Relaxed structures from a DFT study of one He atom in organosilicate glass (SiCOH) with two methyl groups to three Si (modelled as Si27C18O45H54)

They can include metastable forms, forms that only their symmetry keeps from distorting, and reference structures, such as a clean host or a free molecule. Many lattices were held, and may come from another functional. Learned potentials proposed many of the starting structures, and made any amorphous part.

A cell of the film with one added He (18 C, 54 H, 1 He, 45 O and 27 Si atoms), relaxed in r2SCAN+rVV10:
145
Lattice="12.0639 -0.3809 0.3076 -0.384 12.4813 -0.1706 0.303 -0.1637 11.7878" pbc="T T T"
H 4.934 11.091 0.209
Si 6.737 0.643 0.322
O 5.474 1.655 0.279
Si 3.965 2.245 0.298
H 10.921 2.484 0.278
C 11.895 2.976 0.34
H 6.661 10.689 0.274
H 0.5 2.695 0.594
O 8.872 8.961 0.607
C 5.902 11.402 0.615
O 11.63 11.808 0.641
Si 7.494 5.066 0.653
O 2.936 1.099 0.825
O 2.266 8.03 0.853
O 0.249 9.703 0.895
O 1.229 5.601 0.994
Si 11.787 4.636 1.126
O 8.104 6.479 1.125
O 8.402 3.803 1.163
O 7.809 1.196 1.415
O 3.887 3.421 1.417
O 6.052 4.9 1.363
Si 0.054 11.187 1.512
O 3.738 6.041 1.613
Si 2.249 6.645 1.675
H 5.854 11.308 1.704
Si 8.558 7.887 1.796
Si 4.598 4.737 2.002
Si 8.335 2.514 2.147
O 1.478 11.697 2.099
H 10.888 7.358 2.322
Si 2.602 0.663 2.365
O 11.091 4.59 2.6
O 7.298 8.537 2.623
O 9.839 2.272 2.732
C 9.998 7.628 2.894
O 1.558 1.736 3.016
O 11.025 10.801 2.998
H 4.862 1.322 3.101
H 4.233 12.053 3.106
O 1.814 6.886 3.21
C 4.137 0.549 3.381
O 7.382 2.826 3.432
H 10.229 8.544 3.439
Si 10.562 3.452 3.613
O 4.692 4.59 3.62
H 9.81 6.83 3.618
O 5.734 6.943 4.018
H 8.931 0.032 4.108
Si 6.644 8.284 4.072
H 8.293 10.784 4.191
H 3.91 0.701 4.439
Si 0.695 1.954 4.382
O 3.03 8.941 4.374
O 11.775 2.848 4.468
Si 1.876 7.801 4.528
O 5.643 9.5 4.487
Si 10.645 11.376 4.476
O 9.408 4.046 4.607
C 8.834 11.66 4.561
Si 5.496 5.497 4.695
Si 7.857 3.547 4.824
O 0.438 8.476 4.751
O 11.857 0.255 4.961
O 6.922 4.847 5.066
O 7.823 8.104 5.151
Si 4.254 9.429 5.344
H 2.469 3.126 5.601
O 11.125 10.292 5.58
H 2.947 11.468 5.624
H 8.511 11.838 5.592
C 1.77 2.315 5.832
O 2.276 6.888 5.824
O 4.627 5.656 6.05
H 4.653 11.788 5.982
H 2.348 1.438 6.142
H 6.696 1.873 6.143
Si 11.54 8.835 6.142
C 3.844 11.062 6.099
C 7.649 2.406 6.248
H 8.446 1.662 6.316
O 10.207 7.92 6.303
O 4.411 8.272 6.506
Si 8.61 8.065 6.568
H 1.159 2.628 6.686
Si 3.668 6.817 6.685
H 7.608 2.971 7.184
H 8.38 5.713 7.182
H 3.64 10.945 7.168
O 8.346 9.505 7.282
H 1.197 10.147 7.285
C 0.383 9.425 7.424
C 8.058 6.664 7.616
H 6.968 6.632 7.723
H 0.825 8.485 7.767
H 5.801 11.191 8.061
H 12.045 6.033 8.285
H 0.238 -0.024 8.525
H 9.085 2.375 8.526
C 3.382 6.441 8.455
H 11.802 9.421 8.53
H 5.588 9.495 8.521
H 10.74 1.763 8.642
H 3.023 5.414 8.578
H 8.504 6.757 8.61
Si 7.933 10.206 8.679
O 8.705 11.648 8.716
C 6.112 10.423 8.775
H 2.65 7.114 8.911
H 10.934 4.841 8.961
H 0.598 5.118 9.013
H 4.319 6.533 9.015
C 9.815 1.933 9.203
C 11.83 5.435 9.176
H 1.267 12.064 9.35
C 0.682 0.087 9.521
H 0.866 1.152 9.699
H 3.741 1.872 9.692
H 2.124 10.136 9.742
H 5.794 10.744 9.769
O 8.439 9.271 9.919
Si 9.205 0.38 9.973
H 10.028 2.662 9.994
H 4.535 3.414 10.051
H 8.618 4.918 10.131
H 6.98 5.571 10.223
H 7.245 3.815 10.327
C 3.798 2.691 10.417
O 10.264 7.427 10.416
H 3.586 9.429 10.439
H 2.824 3.189 10.453
O 7.738 0.587 10.642
C 7.644 4.795 10.615
Si 11.556 6.467 10.676
O 0.779 7.785 10.697
C 2.633 9.911 10.684
O 10.858 9.977 10.689
H 0.527 3.293 10.802
Si 9.685 8.872 10.868
Si 11.237 11.541 10.968
O 10.239 -0.078 11.152
H 2.848 10.854 11.198
He 5.712 7.871 11.469
Si 1.603 8.768 11.698
O 11.259 5.512 11.967

A cell of the film with one added He (18 C, 54 H, 1 He, 45 O and 27 Si atoms), relaxed in r2SCAN+rVV10:
145
Lattice="12.0639 -0.3809 0.3076 -0.384 12.4813 -0.1706 0.303 -0.1637 11.7878" pbc="T T T"
H 4.919 11.091 0.19
Si 6.728 0.641 0.301
O 5.467 1.657 0.252
Si 3.96 2.249 0.287
H 10.913 2.487 0.271
C 11.886 2.98 0.338
H 6.645 10.686 0.259
H 0.489 2.698 0.594
O 8.883 8.957 0.607
C 5.887 11.402 0.596
O 11.612 11.813 0.648
Si 7.485 5.068 0.653
O 2.934 1.099 0.814
O 2.254 8.032 0.862
O 0.24 9.707 0.89
O 1.209 5.606 1.01
Si 11.77 4.638 1.128
O 8.109 6.476 1.12
O 8.387 3.797 1.156
O 7.796 1.19 1.398
O 3.891 3.417 1.414
O 6.047 4.912 1.374
Si 0.047 11.188 1.512
O 3.723 6.036 1.611
Si 2.238 6.646 1.683
H 5.838 11.312 1.685
Si 8.568 7.881 1.794
Si 4.59 4.738 2.004
Si 8.318 2.506 2.135
O 1.473 11.7 2.091
H 10.901 7.361 2.318
Si 2.602 0.663 2.355
O 11.062 4.586 2.596
O 7.309 8.531 2.622
O 9.822 2.26 2.72
C 10.008 7.62 2.891
O 1.564 1.741 3.006
O 11.025 10.794 3.005
H 4.866 1.313 3.086
H 4.229 12.046 3.096
O 1.814 6.89 3.222
C 4.138 0.545 3.369
O 7.363 2.813 3.42
H 10.233 8.533 3.445
Si 10.542 3.438 3.604
O 4.676 4.594 3.623
H 9.825 6.815 3.608
O 5.741 6.939 4.016
H 8.938 0.046 4.115
Si 6.656 8.277 4.071
H 8.293 10.798 4.194
H 3.913 0.701 4.427
Si 0.697 1.958 4.37
O 11.764 2.838 4.448
O 3.049 8.946 4.368
Si 1.886 7.816 4.531
O 5.662 9.498 4.486
Si 10.648 11.379 4.48
O 9.389 4.019 4.606
C 8.838 11.671 4.566
Si 5.491 5.496 4.694
Si 7.836 3.526 4.817
O 0.454 8.505 4.75
O 11.872 0.253 4.956
O 6.91 4.831 5.064
O 7.836 8.091 5.148
Si 4.27 9.434 5.34
H 2.458 3.157 5.583
O 11.121 10.302 5.592
H 2.963 11.475 5.614
H 8.518 11.848 5.597
He 11.661 5.4 5.729
C 1.769 2.338 5.818
O 2.281 6.91 5.832
H 4.669 11.795 5.973
H 2.359 1.471 6.131
H 6.663 1.85 6.122
O 4.625 5.664 6.05
Si 11.549 8.846 6.147
C 3.861 11.069 6.091
C 7.616 2.379 6.235
H 8.411 1.632 6.305
O 10.22 7.923 6.303
O 4.424 8.281 6.506
Si 8.623 8.057 6.566
H 1.155 2.647 6.671
Si 3.675 6.83 6.688
H 7.572 2.94 7.174
H 8.407 5.702 7.177
H 3.656 10.955 7.159
O 8.348 9.494 7.28
H 1.211 10.145 7.293
C 0.389 9.431 7.431
C 8.079 6.651 7.612
H 6.989 6.612 7.717
H 0.82 8.488 7.778
H 5.804 11.194 8.059
H 12.061 6.036 8.288
H 0.254 -0.018 8.531
H 9.083 2.369 8.502
C 3.389 6.453 8.459
H 11.81 9.436 8.534
H 5.591 9.497 8.512
H 10.74 1.764 8.632
H 3.028 5.428 8.58
H 8.523 6.745 8.607
Si 7.936 10.202 8.674
O 8.71 11.644 8.705
C 6.116 10.423 8.77
H 2.658 7.128 8.915
H 10.941 4.846 8.95
H 0.602 5.117 9.016
H 4.327 6.542 9.019
C 9.811 1.933 9.187
C 11.837 5.436 9.175
H 1.274 12.07 9.368
C 0.689 0.093 9.531
H 0.872 1.158 9.711
H 3.716 1.887 9.685
H 2.132 10.134 9.743
H 5.799 10.74 9.765
O 8.439 9.273 9.92
Si 9.203 0.379 9.959
H 10.016 2.665 9.975
H 4.523 3.423 10.042
H 8.591 4.918 10.125
H 6.957 5.58 10.231
H 7.215 3.822 10.33
C 3.783 2.704 10.412
O 10.267 7.43 10.408
H 3.587 9.422 10.448
H 2.814 3.209 10.456
O 7.734 0.583 10.623
C 7.621 4.8 10.616
Si 11.555 6.467 10.673
O 0.779 7.783 10.698
C 2.635 9.907 10.688
O 10.858 9.982 10.685
H 0.522 3.3 10.803
Si 9.688 8.874 10.865
Si 11.233 11.546 10.968
O 10.236 -0.072 11.141
H 2.852 10.849 11.203
Si 1.598 8.769 11.7
O 11.248 5.515 11.963

A cell of the film with one added He (18 C, 54 H, 1 He, 45 O and 27 Si atoms), relaxed in r2SCAN+rVV10:
145
Lattice="12.0639 -0.3809 0.3076 -0.384 12.4813 -0.1706 0.303 -0.1637 11.7878" pbc="T T T"
Si 1.296 8.938 -0.082
H 4.946 11.09 0.192
Si 6.73 0.655 0.332
O 5.463 1.662 0.295
Si 3.955 2.253 0.31
H 10.921 2.488 0.289
C 11.895 2.982 0.342
H 6.673 10.705 0.31
H 0.506 2.701 0.588
O 8.875 8.97 0.618
C 5.899 11.414 0.623
Si 7.489 5.069 0.659
O 11.62 11.816 0.651
O 2.924 1.109 0.837
O 2.258 8.036 0.865
O 0.24 9.707 0.898
O 1.233 5.603 1.003
Si 11.79 4.639 1.135
O 8.091 6.491 1.115
O 8.404 3.816 1.183
O 7.803 1.209 1.423
O 3.874 3.432 1.425
O 6.048 4.9 1.369
Si 0.044 11.19 1.519
O 3.74 6.052 1.624
Si 2.248 6.65 1.685
H 5.818 11.327 1.711
Si 8.55 7.89 1.799
Si 4.594 4.744 2.011
O 1.467 11.701 2.107
Si 8.332 2.523 2.16
H 10.877 7.355 2.332
Si 2.591 0.666 2.376
O 11.098 4.589 2.61
O 7.29 8.541 2.625
O 9.835 2.276 2.743
C 9.984 7.62 2.902
O 1.55 1.737 3.033
O 11.013 10.799 3.002
H 4.865 1.304 3.093
H 4.21 12.043 3.126
O 1.813 6.888 3.221
C 4.129 0.548 3.388
O 7.379 2.832 3.445
H 10.212 8.532 3.455
Si 10.56 3.455 3.623
O 4.689 4.595 3.628
H 9.793 6.817 3.619
O 5.727 6.948 4.022
H 8.921 0.034 4.109
Si 6.635 8.291 4.074
H 8.274 10.788 4.195
H 3.909 0.719 4.444
Si 0.682 1.949 4.398
O 3.012 8.954 4.385
O 11.765 2.846 4.485
Si 1.867 7.804 4.538
O 5.63 9.507 4.48
Si 10.63 11.371 4.481
O 9.405 4.059 4.61
C 8.82 11.662 4.564
Si 5.492 5.504 4.702
Si 7.856 3.558 4.834
O 0.422 8.465 4.758
O 11.845 0.248 4.969
O 6.919 4.856 5.075
O 7.811 8.117 5.158
Si 4.245 9.437 5.345
H 2.428 3.136 5.64
O 11.106 10.282 5.581
H 2.951 11.486 5.627
H 8.498 11.844 5.594
O 2.273 6.897 5.836
C 1.75 2.303 5.855
H 4.66 11.793 5.984
H 2.35 1.435 6.148
O 4.622 5.663 6.057
Si 11.525 8.829 6.149
C 3.846 11.072 6.101
H 6.704 1.889 6.165
H 8.455 1.673 6.32
C 7.659 2.419 6.26
O 10.192 7.914 6.318
O 4.41 8.281 6.506
Si 8.596 8.073 6.577
H 1.131 2.584 6.714
Si 3.667 6.827 6.692
H 7.629 2.984 7.197
H 8.336 5.724 7.207
H 3.641 10.955 7.17
O 8.343 9.516 7.289
H 1.2 10.134 7.273
C 0.375 9.428 7.426
C 8.025 6.683 7.632
H 6.935 6.667 7.735
H 0.802 8.486 7.784
H 5.789 11.146 8.036
H 12.013 6.042 8.288
H 0.233 -0.008 8.536
H 9.099 2.374 8.519
C 3.388 6.457 8.465
H 11.803 9.448 8.528
H 3.042 5.426 8.594
H 8.468 6.778 8.627
H 5.59 9.475 8.579
H 10.752 1.761 8.67
Si 7.929 10.21 8.689
O 8.691 11.657 8.726
C 6.108 10.417 8.786
H 2.647 7.123 8.918
H 10.939 4.829 8.984
H 0.61 5.141 9.007
H 4.324 6.562 9.024
C 9.817 1.936 9.213
C 11.826 5.44 9.183
H 1.256 12.06 9.36
C 0.677 0.095 9.533
H 0.873 1.157 9.716
H 3.769 1.873 9.699
H 2.145 10.135 9.747
H 5.791 10.784 9.764
O 8.44 9.277 9.928
Si 9.196 0.388 9.983
H 10.017 2.67 10.002
H 4.53 3.429 10.07
H 8.604 4.926 10.133
H 6.946 5.525 10.224
H 7.27 3.781 10.348
C 3.799 2.694 10.424
H 2.816 3.176 10.442
O 10.263 7.432 10.428
H 3.597 9.441 10.478
O 7.729 0.602 10.65
C 7.637 4.776 10.622
Si 11.556 6.472 10.684
O 0.78 7.79 10.7
C 2.637 9.918 10.7
O 10.857 9.984 10.694
H 0.516 3.303 10.801
Si 9.685 8.878 10.877
Si 11.229 11.549 10.977
O 10.228 -0.075 11.161
H 2.837 10.864 11.214
He 5.859 7.746 11.469
O 11.262 5.52 11.978

A cell of the film with one added He (18 C, 54 H, 1 He, 45 O and 27 Si atoms), relaxed in r2SCAN+rVV10:
145
Lattice="12.0639 -0.3809 0.3076 -0.384 12.4813 -0.1706 0.303 -0.1637 11.7878" pbc="T T T"
O 5.474 1.662 0.342
Si 3.962 2.245 0.322
H 10.97 2.499 0.29
C 11.945 2.991 0.332
H 4.949 11.094 0.302
Si 6.74 0.652 0.374
H 6.679 10.704 0.373
H 0.559 2.711 0.576
Si 7.509 5.079 0.62
O 8.901 8.978 0.621
O 11.663 11.785 0.635
O 2.36 8.031 0.706
C 5.915 11.419 0.7
O 2.932 1.107 0.864
O 0.313 9.675 0.865
O 1.29 5.626 0.955
Si 11.848 4.651 1.119
O 8.078 6.508 1.097
O 8.431 3.837 1.16
O 6.05 4.883 1.284
O 7.833 1.23 1.432
O 3.86 3.456 1.402
Si 0.086 11.149 1.497
Si 2.294 6.701 1.615
O 3.774 6.077 1.662
Si 8.556 7.895 1.794
H 5.868 11.344 1.791
Si 4.621 4.747 1.984
Si 8.364 2.553 2.149
O 1.49 11.679 2.112
H 10.88 7.345 2.332
Si 2.596 0.652 2.397
O 11.186 4.595 2.608
O 7.303 8.558 2.621
O 9.869 2.31 2.726
C 9.981 7.594 2.9
O 11.038 10.725 2.963
H 4.842 1.338 3.146
O 1.54 1.708 3.055
O 1.784 7.052 3.102
H 4.234 12.066 3.155
C 4.125 0.557 3.424
O 7.416 2.875 3.435
H 10.204 8.49 3.48
Si 10.602 3.478 3.614
O 4.779 4.571 3.592
H 9.783 6.774 3.595
He 2.078 4.455 3.755
H 8.889 -0.013 3.955
O 5.763 6.943 4.013
H 8.248 10.732 3.955
Si 6.647 8.3 4.07
Si 0.638 1.902 4.399
O 2.998 9.032 4.384
Si 10.574 11.331 4.405
C 8.758 11.595 4.394
H 3.888 0.71 4.479
O 11.772 2.84 4.505
Si 1.856 7.874 4.476
O 5.63 9.505 4.475
O 9.445 4.112 4.579
Si 5.53 5.496 4.686
O 0.408 8.509 4.744
Si 7.908 3.585 4.825
O 11.741 0.234 4.891
O 6.951 4.861 5.106
O 7.825 8.139 5.153
Si 4.25 9.452 5.348
H 8.37 11.737 5.407
O 11.026 10.285 5.557
O 2.277 6.891 5.713
H 3.003 11.516 5.688
H 2.418 2.93 5.754
C 1.666 2.15 5.908
O 4.614 5.648 6.011
Si 11.501 8.853 6.137
H 4.716 11.785 6.052
H 2.177 1.229 6.206
H 6.825 1.861 6.15
C 7.763 2.42 6.237
C 3.89 11.075 6.15
H 8.585 1.699 6.279
O 10.19 7.912 6.338
O 4.39 8.263 6.478
Si 3.638 6.808 6.619
Si 8.592 8.086 6.581
H 1.027 2.458 6.744
H 7.73 2.974 7.18
H 8.31 5.74 7.218
H 1.174 10.204 7.237
H 3.683 10.932 7.215
O 8.336 9.529 7.292
C 0.365 9.481 7.4
C 8.002 6.704 7.632
H 6.91 6.695 7.726
H 0.816 8.548 7.752
H 5.771 11.209 8.174
H 11.986 6.019 8.268
C 3.303 6.415 8.377
H 2.935 5.389 8.478
H 5.594 9.488 8.548
H 11.795 9.485 8.511
H 9.074 2.386 8.6
H 8.436 6.803 8.631
H 10.732 1.783 8.72
Si 7.933 10.213 8.701
O 8.697 11.659 8.745
H 12.255 -0.371 8.836
H 2.565 7.087 8.825
C 6.112 10.409 8.836
H 10.889 4.832 8.974
H 0.56 5.102 8.981
H 4.228 6.493 8.959
C 11.793 5.422 9.165
C 9.803 1.94 9.277
H 1.245 12.112 9.322
C 0.652 0.118 9.518
H 0.821 1.184 9.704
H 3.761 1.788 9.72
H 2.075 10.188 9.666
O 8.453 9.272 9.93
H 5.816 10.671 9.854
Si 9.194 0.374 10.02
H 4.565 3.336 10.03
H 10.005 2.66 10.078
H 8.664 4.936 10.102
H 7.009 5.547 10.179
H 7.318 3.801 10.3
H 3.566 9.482 10.3
C 3.818 2.633 10.415
H 2.848 3.14 10.42
O 10.264 7.421 10.43
C 7.692 4.792 10.581
O 0.793 7.788 10.635
C 2.617 9.948 10.585
O 7.722 0.568 10.682
Si 11.561 6.464 10.665
O 10.878 9.971 10.682
H 0.558 3.306 10.787
Si 9.7 8.873 10.876
Si 11.24 11.537 10.976
H 2.841 10.882 11.113
O 10.23 -0.102 11.192
Si 1.64 8.774 11.614
O 11.297 5.525 11.975

A cell of the film with one added He (18 C, 54 H, 1 He, 45 O and 27 Si atoms), relaxed in r2SCAN+rVV10:
145
Lattice="12.0639 -0.3809 0.3076 -0.384 12.4813 -0.1706 0.303 -0.1637 11.7878" pbc="T T T"
Si 1.301 8.943 -0.08
O 10.944 5.695 0.201
H 4.941 11.109 0.232
Si 6.743 0.663 0.332
O 5.478 1.673 0.286
Si 3.968 2.261 0.319
H 10.917 2.503 0.292
H 6.668 10.709 0.291
C 11.889 2.996 0.362
H 0.489 2.715 0.622
O 8.871 8.985 0.621
C 5.91 11.423 0.632
Si 7.492 5.085 0.673
O 11.637 11.83 0.655
O 2.945 1.108 0.841
O 2.267 8.043 0.865
O 0.252 9.719 0.902
O 1.22 5.62 1.012
Si 11.777 4.655 1.148
O 8.091 6.506 1.135
O 8.406 3.828 1.19
O 7.815 1.22 1.422
O 3.889 3.425 1.45
O 6.05 4.912 1.381
Si 0.057 11.202 1.523
O 3.733 6.046 1.621
Si 2.248 6.658 1.689
H 5.867 11.333 1.722
Si 8.552 7.91 1.808
Si 4.597 4.749 2.023
O 1.479 11.709 2.114
Si 8.337 2.533 2.164
H 10.883 7.382 2.33
Si 2.608 0.671 2.381
O 11.085 4.609 2.624
O 7.295 8.562 2.638
O 9.84 2.286 2.747
C 9.992 7.645 2.904
O 1.571 1.749 3.034
O 11.022 10.811 3.004
H 4.867 1.324 3.124
H 4.238 12.054 3.115
O 1.823 6.901 3.226
C 4.142 0.549 3.397
O 7.383 2.834 3.451
H 10.22 8.558 3.456
Si 10.562 3.463 3.633
O 4.691 4.613 3.642
H 9.808 6.841 3.623
O 5.743 6.961 4.041
H 8.932 0.047 4.123
Si 6.645 8.307 4.089
H 8.287 10.8 4.213
Si 0.698 1.963 4.395
O 3.024 8.964 4.396
H 3.914 0.693 4.457
O 11.781 2.859 4.479
Si 1.878 7.815 4.544
O 5.638 9.519 4.502
Si 10.645 11.385 4.483
O 9.409 4.046 4.634
C 8.835 11.675 4.576
Si 5.502 5.515 4.715
Si 7.855 3.553 4.845
O 0.435 8.48 4.764
O 11.86 0.263 4.964
O 6.926 4.857 5.083
O 7.828 8.137 5.165
Si 4.251 9.447 5.364
H 2.467 3.127 5.633
O 11.125 10.299 5.585
H 2.955 11.493 5.647
H 8.522 11.858 5.608
O 2.281 6.9 5.838
C 1.762 2.318 5.855
H 4.661 11.8 6.019
O 4.635 5.674 6.072
C 3.847 11.078 6.126
H 2.334 1.439 6.17
H 6.68 1.88 6.152
Si 11.539 8.844 6.154
H 8.428 1.661 6.337
C 7.633 2.408 6.266
O 10.206 7.93 6.322
O 4.409 8.289 6.524
Si 8.611 8.092 6.585
H 1.142 2.633 6.702
Si 3.67 6.832 6.702
H 7.588 2.969 7.204
H 8.335 5.745 7.212
H 3.635 10.957 7.193
O 8.364 9.537 7.293
H 1.199 10.158 7.296
C 0.383 9.438 7.435
C 8.034 6.706 7.64
H 6.943 6.699 7.746
H 0.823 8.497 7.78
H 5.817 11.258 8.103
H 12.026 6.039 8.303
H 0.252 -0.011 8.537
C 3.378 6.456 8.472
H 11.803 9.438 8.54
H 5.597 9.544 8.488
H 10.74 1.792 8.646
H 9.086 2.413 8.55
H 3.022 5.428 8.593
H 8.48 6.796 8.634
Si 7.945 10.238 8.688
O 8.719 11.679 8.724
C 6.124 10.457 8.783
H 2.64 7.126 8.923
H 10.925 4.845 8.99
H 0.591 5.133 9.034
H 4.312 6.551 9.037
C 9.821 1.963 9.218
C 11.819 5.445 9.198
H 1.279 12.085 9.368
C 0.693 0.106 9.534
H 0.873 1.172 9.708
H 3.746 1.912 9.713
H 2.12 10.152 9.754
H 5.803 10.735 9.79
O 8.446 9.305 9.932
Si 9.214 0.407 9.985
H 10.046 2.686 10.01
H 4.531 3.454 10.088
H 8.613 4.933 10.148
H 6.968 5.568 10.239
C 3.797 2.724 10.446
H 7.253 3.816 10.354
O 10.262 7.449 10.433
H 3.58 9.419 10.426
H 2.821 3.217 10.485
C 7.642 4.803 10.634
O 7.746 0.604 10.653
Si 11.548 6.482 10.695
O 0.778 7.793 10.712
C 2.637 9.912 10.687
O 10.865 9.998 10.705
H 0.531 3.313 10.828
Si 9.688 8.897 10.883
Si 11.245 11.563 10.981
O 10.25 -0.052 11.162
H 2.873 10.848 11.205
He 5.732 7.863 11.523

A cell of the film with one added He (18 C, 54 H, 1 He, 45 O and 27 Si atoms), relaxed in r2SCAN+rVV10:
145
Lattice="12.0639 -0.3809 0.3076 -0.384 12.4813 -0.1706 0.303 -0.1637 11.7878" pbc="T T T"
Si 1.222 8.861 -0.003
C 5.739 11.493 0.124
Si 3.939 2.343 0.207
O 10.81 5.659 0.241
H 6.614 10.838 0.198
C 11.686 2.943 0.294
H 0.242 2.608 0.54
O 2.982 1.136 0.737
Si 7.434 5.18 0.726
O 8.881 9.035 0.708
O 11.476 11.822 0.74
O 0.19 9.729 0.914
O 2.086 7.922 1.001
O 1.038 5.492 1.093
H 5.207 11.433 1.077
O 7.509 1.272 1.216
O 8.261 3.837 1.163
Si 11.592 4.561 1.163
O 8.168 6.537 1.177
O 4.182 3.283 1.513
O 6.041 5.142 1.539
O 3.573 5.85 1.53
Si 0.033 11.207 1.552
Si 2.116 6.494 1.74
Si 8.602 7.931 1.882
Si 8.117 2.487 2.049
O 1.502 11.727 1.992
Si 4.595 4.732 2.071
Si 2.652 0.677 2.27
H 10.938 7.381 2.337
O 9.608 2.128 2.608
O 10.884 4.436 2.629
O 7.35 8.544 2.743
He 7.117 11.442 2.744
O 1.636 1.777 2.924
C 10.067 7.645 2.941
H 4.255 11.993 3.005
H 4.903 1.271 3.111
O 11.129 10.811 3.146
C 4.164 0.489 3.31
O 1.834 6.676 3.319
O 7.187 2.75 3.364
H 10.324 8.54 3.508
Si 10.379 3.216 3.564
H 9.889 6.826 3.644
O 4.591 4.671 3.696
O 5.788 6.943 4.137
Si 6.72 8.267 4.197
Si 0.815 1.962 4.32
O 11.598 2.531 4.333
H 9.284 0.231 4.41
H 3.884 0.569 4.365
O 3.171 8.744 4.36
Si 1.964 7.67 4.574
O 9.274 3.725 4.654
O 5.729 9.475 4.66
Si 10.921 11.381 4.662
O 0.288 0.501 4.803
Si 7.679 3.366 4.802
Si 5.491 5.492 4.768
O 0.577 8.446 4.771
H 8.498 11.069 4.774
C 9.185 11.908 4.925
O 6.889 4.755 5.062
O 7.92 8.061 5.245
H 2.294 3.672 5.262
Si 4.278 9.352 5.404
C 1.849 2.739 5.627
H 2.786 11.289 5.608
O 11.285 10.216 5.719
H 2.662 2.078 5.944
O 2.312 6.8 5.912
H 4.473 11.77 5.859
H 9.456 -0.236 6.131
H 6.201 1.964 6.088
C 3.736 10.99 6.063
H 7.837 1.291 6.167
C 7.264 2.221 6.178
O 4.683 5.639 6.162
Si 11.677 8.728 6.206
O 10.357 7.782 6.28
H 1.241 2.974 6.507
Si 8.775 7.922 6.616
O 4.393 8.247 6.622
Si 3.691 6.774 6.794
H 7.395 2.711 7.149
H 8.567 5.542 7.123
H 3.595 10.936 7.147
O 8.607 9.32 7.418
H 1.306 9.965 7.422
H 6.098 10.759 7.381
C 0.483 9.246 7.516
C 8.239 6.471 7.6
H 7.151 6.424 7.715
H 0.906 8.294 7.845
H 9.377 2.127 8.045
H 11.828 6.051 8.341
C 6.226 10.443 8.422
H 11.003 1.645 8.547
H 0.078 12.339 8.453
C 3.371 6.384 8.555
H 8.69 6.53 8.594
H 11.881 9.23 8.613
H 5.631 9.537 8.568
H 2.99 5.363 8.653
Si 8.024 10.163 8.661
O 8.816 11.591 8.651
C 9.989 1.85 8.907
H 0.495 5.165 9.032
H 2.639 7.064 9.001
H 10.814 4.803 9.058
H 4.295 6.45 9.139
H 5.832 11.24 9.056
C 11.687 5.44 9.237
H 10.039 2.711 9.582
H 1.374 12.002 9.617
C 0.798 0.026 9.653
Si 9.303 0.402 9.808
H 0.971 1.099 9.789
H 3.184 2.468 9.791
H 2.21 10.007 9.832
O 8.348 9.347 10.042
H 4.25 3.821 10.202
H 8.449 4.961 10.179
H 6.907 5.806 10.336
O 7.826 0.732 10.393
H 6.967 4.027 10.412
O 10.165 7.459 10.489
C 3.505 3.126 10.606
H 3.584 9.173 10.57
C 7.485 4.95 10.697
Si 11.429 6.459 10.748
O 10.807 10.004 10.709
H 0.363 3.293 10.779
O 0.674 7.741 10.782
C 2.671 9.738 10.787
H 2.648 3.714 10.947
Si 9.624 8.92 10.946
Si 11.217 11.556 11.008
O 10.265 0.001 11.067
H 5.383 10.927 11.14
H 2.957 10.654 11.313
O 5.664 1.568 11.514
Si 6.931 0.58 11.743
H 11.002 2.328 11.958
